Relaxed structures: amorphous SiO2/HfO2 with an oxide layer of 75% Al and 25% Th

Each slab has the added oxide between SiO2 below and HfO2 above. Learned potentials melted, quenched and relaxed it. DFT then relaxed only its middle, for up to 12 steps.

A slab (Al6Hf24O109Si24Th2), relaxed in r2SCAN:
165
Lattice="10.5 0 0 0 10.5 0 0 0 29" pbc="T T F"
O 7.371 4.934 5.395
O 4.651 5.591 5.367
O 1.428 1.684 5.642
O 9.384 2.866 5.637
O 2.756 3.813 5.603
O 6.246 7.569 5.581
O 9.777 0.232 5.906
Si 6.162 5.963 5.884
O 4.251 1.66 6.069
Si 10.389 1.69 6.21
O 6.855 2.518 6.246
Si 8.045 3.649 6.223
Si 3.29 5.213 6.185
O 2.093 6.323 6.198
O 6.211 10.37 6.207
Si 2.782 2.344 6.291
O 8.3 8.687 6.355
O 0.492 8.458 6.545
Si 6.706 8.83 6.527
Si 5.757 1.38 6.682
Si 9.676 9.382 6.79
Si 1.117 7.121 7.236
O 6.214 5.723 7.489
O 8.59 4.231 7.663
O 3.717 4.89 7.716
O 10.267 6.33 7.722
O 10.495 1.789 7.842
O 2.528 2.356 7.909
O 6.161 8.542 8.024
O 5.701 1.542 8.295
O 9.468 9.701 8.361
O 0.676 4.146 8.527
Si 9.78 4.975 8.488
Si 5.046 5.304 8.521
O 2.06 7.514 8.507
Si 1.121 2.605 8.683
Si 5.268 8.214 9.314
O 3.907 9.074 9.343
O 5.446 4.001 9.372
O 4.886 6.627 9.446
Si 5.852 2.465 9.623
O 1.366 9.733 9.559
Si 2.433 8.516 9.726
Si 10.27 9.528 9.747
O 9.236 5.426 9.917
O 1.05 2.169 10.237
O 7.361 2.522 10.263
O 9.971 8.019 10.265
O 6.148 8.698 10.557
O 9.852 0.183 10.784
O 5.017 1.877 10.888
Si 9.401 6.673 10.935
O 2.365 7.899 11.205
Si 0.109 1.476 11.378
O 7.918 6.967 11.521
Si 7.888 2.935 11.729
O 9.4 2.458 11.864
Si 6.92 8.216 11.854
O 10.326 6.14 12.168
O 7.862 4.415 12.266
O 7.855 9.444 12.348
Si 5.18 2.016 12.487
O 0.906 1.293 12.74
O 6.874 2.152 12.941
O 4.504 3.391 12.982
O 5.886 7.789 13.012
O 4.723 0.715 13.233
O 10.313 8.694 13.225
Th 1.705 7.425 13.293
O 2.682 5.336 13.445
Si 8.829 9.093 13.611
Th 9.007 5.373 13.899
Si 3.365 4.023 13.995
Al 0.843 2.165 14.215
O 8.009 7.73 14.259
O 2.5 9.449 14.331
Al 4.056 10.25 14.442
O 2.411 2.825 14.503
O 8.673 10.334 14.617
Si 6.288 7.766 14.653
O 10.272 3.489 14.792
Al 7.251 2.347 14.858
O 0.089 6.519 14.924
O 7.216 4.169 14.985
O 5.314 6.449 15.047
O 5.19 9.033 15.046
O 4.181 4.133 15.449
O 0.632 1.124 15.705
Al 5.745 4.89 15.678
O 3.396 0.691 15.833
O 2.546 7.221 15.902
Al 1.821 10.115 15.88
O 5.953 2.144 16.036
Al 9.539 0.161 16.087
O 8.502 1.927 16.125
O 6.798 7.679 16.31
O 0.309 9.201 16.257
Hf 3.842 2.402 16.68
Hf 0.666 7.15 16.688
Hf 4.28 7.96 16.675
Hf 0.1 3.187 16.892
O 0.767 5.15 17.227
O 5.904 4.456 17.404
O 2.673 9.323 17.36
O 8.856 4.168 17.543
O 8.686 9.955 17.504
Hf 7.25 2.872 17.635
O 2.141 3.155 17.569
O 5.592 9.291 17.817
O 9.353 7.106 17.946
Hf 7.53 8.307 17.984
O 4.459 6.683 18.128
O 4.669 1.753 18.346
O 10.082 1.793 18.29
O 1.696 7.044 18.741
Hf 1.949 5.006 18.93
O 7.281 1.451 18.995
Hf 8.909 5.486 19.113
Hf 5.519 0.186 19.196
Hf 9.094 0.41 19.234
Hf 5.538 5.425 19.195
O 7.164 6.704 19.195
Hf 2.044 8.948 19.189
O 7.279 4.191 19.611
O 0.201 4.484 19.706
O 3.782 4.456 19.667
O 7.365 9.543 19.72
O 0.234 9.62 19.659
O 3.833 9.543 19.787
O 2.028 0.3 21.346
O 5.522 0.299 21.34
O 9.031 0.302 21.338
O 2.028 5.549 21.343
O 5.525 5.55 21.342
O 9.029 5.553 21.34
O 2.026 3.027 21.536
O 5.523 3.028 21.531
O 9.025 3.03 21.533
O 2.028 8.275 21.534
O 5.524 8.278 21.538
O 9.028 8.282 21.534
Hf 0.275 4.147 21.826
Hf 3.774 4.147 21.827
Hf 7.275 4.147 21.826
Hf 0.279 9.398 21.827
Hf 3.776 9.396 21.831
Hf 7.276 9.395 21.825
Hf 2.025 1.562 22.928
Hf 5.524 1.561 22.921
Hf 9.025 1.56 22.921
Hf 2.026 6.811 22.925
Hf 5.526 6.811 22.926
Hf 9.027 6.814 22.922
O 0.276 0.272 23.297
O 3.777 0.273 23.3
O 7.277 0.272 23.291
O 7.273 2.711 23.347
O 0.276 5.524 23.294
O 3.775 5.522 23.298
O 7.277 5.522 23.294
O 0.273 2.713 23.351
O 3.776 2.714 23.354
O 0.276 7.965 23.352
O 3.774 7.963 23.358
O 7.276 7.963 23.351

A slab (Al6Hf24O109Si24Th2), relaxed in r2SCAN:
165
Lattice="10.5 0 0 0 10.5 0 0 0 29" pbc="T T F"
O 0.847 8.879 5.225
O 0.932 1.259 5.441
O 0.265 6.257 5.552
O 2.784 7.264 5.568
Si 1.23 7.497 5.995
O 1.045 3.868 6.146
Si 0.783 10.255 6.076
O 8.918 4.305 6.214
O 5.348 8.243 6.178
O 4.71 5.647 6.305
Si 4.135 7.156 6.424
Si 10.377 4.962 6.459
Si 1.398 2.364 6.57
O 9.794 10.191 6.673
O 8.168 1.87 6.796
O 2.973 2.084 6.872
O 4.761 0.127 6.962
O 6.418 3.913 6.992
O 2.071 10.156 7.095
Si 7.937 3.423 7.169
Si 5.804 9.42 7.246
O 7.31 9.97 7.177
Si 8.584 0.428 7.42
Si 3.33 0.616 7.501
Si 5.347 4.935 7.621
O 1.03 7.616 7.625
O 0.608 2.029 7.951
O 10.328 5.417 8.021
O 3.703 7.353 7.983
O 4.253 4.157 8.53
O 5.888 6.121 8.643
O 8.192 3.64 8.743
O 5.713 8.797 8.749
Si 0.256 6.779 8.79
O 9.165 0.664 8.941
Si 4.938 7.411 9.04
O 3.46 0.611 9.108
Si 10.391 1.63 9.386
O 9.583 7.417 9.699
O 2.232 3.739 9.999
Si 3.902 3.917 10.091
O 1.374 6.403 10.084
Si 8.963 3.327 10.166
Si 2.489 0.173 10.331
O 1.031 0.875 10.277
O 2.177 9.045 10.34
O 10.087 4.518 10.526
O 4.64 7.604 10.585
O 4.939 2.9 10.735
Si 1.175 4.678 10.804
O 4.006 5.228 11.024
Si 1.719 7.773 11.202
O 7.808 3.163 11.273
Si 9.301 7.815 11.298
O 8.51 9.192 11.252
O 6.24 10.45 11.379
O 3.398 0.653 11.557
Si 4.233 6.614 11.788
O 0.312 8.005 11.927
Al 6.193 2.943 11.976
Si 4.839 0.241 12.205
O 2.754 7.166 12.237
O 1.494 4.655 12.331
O 8.6 6.785 12.326
Si 7.554 10.013 12.285
O 8.444 0.77 12.847
O 5.441 1.554 13.008
O 5.26 6.58 12.972
O 4.414 9.446 13.025
O 5.908 3.896 13.438
O 7.065 9.079 13.505
O 0.443 1.319 13.919
Si 8.712 6.521 13.97
Si 9.338 1.143 14.196
O 10.083 5.666 14.203
Th 0.99 3.636 14.301
Al 5.732 5.493 14.317
O 3.042 2.356 14.552
O 7.372 5.987 14.605
Hf 5.398 8.721 14.586
O 1.817 8.896 14.587
Hf 5.029 2.537 14.832
O 8.974 2.651 14.782
O 9.209 7.87 14.841
Hf 0.818 7.313 14.995
O 2.086 5.721 15.144
O 8.991 0.062 15.306
O 4.671 0.04 15.384
O 4.76 6.959 15.375
O 4.718 4.476 15.51
Th 2.28 0.357 15.573
Al 8.39 9.096 15.947
Al 3.628 5.772 15.981
O 6.471 2.186 16.156
O 6.636 9.156 16.176
O 1.105 2.942 16.338
Al 8.105 2.748 16.353
O 0.721 7.487 16.918
O 0.745 10.394 17.046
O 8.6 4.235 17.231
O 3.615 9.065 17.398
Hf 5.281 10.242 17.444
O 3.789 1.27 17.515
O 9.05 1.813 17.603
O 8.858 8.793 17.644
O 3.097 5.652 17.697
Hf 0.074 3.248 17.966
Al 1.412 6.333 18.082
O 0.241 5.154 18.445
Hf 0.331 9.2 18.46
O 6.272 5.431 18.556
O 6.868 0.241 18.711
O 5.812 8.499 18.738
Hf 8.162 4.983 19.06
Hf 4.488 5.063 19.137
O 1.345 2.5 19.216
O 1.586 7.656 19.202
Hf 2.983 1.461 19.347
Hf 3.416 8.62 19.331
Hf 7.695 8.663 19.31
Hf 8.188 1.47 19.372
O 1.876 10.185 19.402
O 7.153 3.232 19.547
O 8.653 6.894 19.642
O 4.178 3.217 19.819
O 9.37 3.292 19.841
O 9.358 10.184 19.8
O 4.18 6.802 19.946
O 4.352 10.377 19.857
O 2.931 1.554 21.507
O 8.178 1.553 21.504
O 2.926 5.046 21.509
O 8.176 5.046 21.511
O 2.93 8.545 21.511
O 8.178 8.543 21.509
O 0.204 1.549 21.704
O 5.455 1.548 21.699
O 0.202 5.048 21.712
O 5.453 5.047 21.706
O 0.204 8.545 21.707
O 5.454 8.546 21.704
Hf 4.338 3.297 21.992
Hf 9.589 3.297 21.996
Hf 4.339 6.795 21.993
Hf 9.589 6.797 21.999
Hf 4.342 10.298 21.993
Hf 9.592 10.298 21.991
Hf 1.676 1.548 23.091
Hf 6.926 1.548 23.088
Hf 1.675 5.046 23.096
Hf 6.924 5.046 23.094
Hf 1.675 8.546 23.094
Hf 6.924 8.546 23.092
O 0.526 3.295 23.523
O 2.967 3.297 23.466
O 5.776 3.296 23.517
O 8.218 3.296 23.468
O 0.526 6.799 23.527
O 2.966 6.796 23.464
O 5.776 6.798 23.52
O 8.216 6.797 23.469
O 0.529 10.298 23.517
O 2.969 10.299 23.463
O 5.779 10.299 23.517
O 8.218 10.3 23.458
